Relaxed crystal structures

Nd2Ru2SnC (Immm), relaxed in r2SCAN:
{"group": "Immm", "cell": {"a": 4.378, "b": 6.652, "c": 8.814}, "sites": [["Nd", "4i", 0, 0, 0.3109], ["Ru", "4g", 0, 0.2209, 0], ["Sn", "2b", 0, 0.5, 0.5], ["C", "2d", 0.5, 0, 0.5]]}

La3SnCN (P4mm), relaxed in r2SCAN:
{"group": "P4mm", "cell": {"a": 5.08, "c": 6.161}, "sites": [["La", "2c", 0.5, 0, 0.5], ["La", "1b", 0.5, 0.5, -0.0239], ["Sn", "1a", 0, 0, -0.1166], ["C", "1b", 0.5, 0.5, 0.3654], ["N", "1b", 0.5, 0.5, 0.5861]]}

Y4Sn2C (I4/mmm), relaxed in r2SCAN:
{"group": "I4/mmm", "cell": {"a": 4.791, "c": 15.941}, "sites": [["Y", "4c", 0, 0.5, 0], ["Y", "4e", 0, 0, 0.1601], ["Sn", "4e", 0, 0, 0.3595], ["C", "2a", 0, 0, 0]]}

La7Sn3C2 (I4/mmm), relaxed in r2SCAN:
{"group": "I4/mmm", "cell": {"a": 5.178, "c": 27.074}, "sites": [["La", "2a", 0, 0, 0], ["La", "8g", 0, 0.5, 0.0967], ["La", "4e", 0, 0, 0.1971], ["Sn", "2b", 0, 0, 0.5], ["Sn", "4e", 0, 0, 0.3211], ["C", "4e", 0, 0, 0.1023]]}

CaY2SnC (P4/mmm), relaxed in r2SCAN:
{"group": "P4/mmm", "cell": {"a": 4.909, "c": 4.929}, "sites": [["Y", "2e", 0, 0.5, 0.5], ["Ca", "1c", 0.5, 0.5, 0], ["Sn", "1a", 0, 0, 0], ["C", "1d", 0.5, 0.5, 0.5]]}

CaNd2SnC (P4/mmm), relaxed in r2SCAN:
{"group": "P4/mmm", "cell": {"a": 5.102, "c": 4.988}, "sites": [["Nd", "2e", 0, 0.5, 0.5], ["Ca", "1c", 0.5, 0.5, 0], ["Sn", "1a", 0, 0, 0], ["C", "1d", 0.5, 0.5, 0.5]]}

Th2Ru2SnC (Immm), relaxed in r2SCAN:
{"group": "Immm", "cell": {"a": 4.489, "b": 6.707, "c": 8.445}, "sites": [["Th", "4i", 0, 0, 0.3042], ["Ru", "4g", 0, 0.2226, 0], ["Sn", "2b", 0, 0.5, 0.5], ["C", "2d", 0.5, 0, 0.5]]}

Nd2Os2SnC (Immm), relaxed in r2SCAN:
{"group": "Immm", "cell": {"a": 4.427, "b": 6.634, "c": 8.843}, "sites": [["Nd", "4i", 0, 0, 0.313], ["Os", "4g", 0, 0.2179, 0], ["Sn", "2b", 0, 0.5, 0.5], ["C", "2d", 0.5, 0, 0.5]]}

Y2Ru2SnC (Immm), relaxed in PBEsol:
{"group": "Immm", "cell": {"a": 4.252, "b": 6.637, "c": 8.386}, "sites": [["Y", "4i", 0, 0, 0.3103], ["Ru", "4g", 0, 0.2217, 0], ["Sn", "2b", 0, 0.5, 0.5], ["C", "2d", 0.5, 0, 0.5]]}

Y2Ru2SnC (Immm), relaxed in r2SCAN:
{"group": "Immm", "cell": {"a": 4.263, "b": 6.678, "c": 8.524}, "sites": [["Y", "4i", 0, 0, 0.3102], ["Ru", "4g", 0, 0.2227, 0], ["Sn", "2b", 0, 0.5, 0.5], ["C", "2d", 0.5, 0, 0.5]]}

CaSm2SnC (P4/mmm), relaxed in r2SCAN:
{"group": "P4/mmm", "cell": {"a": 5.026, "c": 4.964}, "sites": [["Sm", "2e", 0, 0.5, 0.5], ["Ca", "1c", 0.5, 0.5, 0], ["Sn", "1a", 0, 0, 0], ["C", "1d", 0.5, 0.5, 0.5]]}

Sc4Sn2C (I4/mmm), relaxed in PBEsol:
{"group": "I4/mmm", "cell": {"a": 4.409, "c": 14.792}, "sites": [["Sc", "4c", 0, 0.5, 0], ["Sc", "4e", 0, 0, 0.155], ["Sn", "4e", 0, 0, 0.3573], ["C", "2a", 0, 0, 0]]}

La2Sc2Sn2C (I4/mmm), relaxed in PBEsol:
{"group": "I4/mmm", "cell": {"a": 4.591, "c": 16.378}, "sites": [["Sc", "4c", 0, 0.5, 0], ["La", "4e", 0, 0, 0.1604], ["Sn", "4e", 0, 0, 0.3734], ["C", "2a", 0, 0, 0]]}

Y7Sn3C2 (I4/mmm), relaxed in r2SCAN:
{"group": "I4/mmm", "cell": {"a": 4.846, "c": 25.545}, "sites": [["Y", "2a", 0, 0, 0], ["Y", "8g", 0, 0.5, 0.0959], ["Y", "4e", 0, 0, 0.1951], ["Sn", "2b", 0, 0, 0.5], ["Sn", "4e", 0, 0, 0.3188], ["C", "4e", 0, 0, 0.097]]}
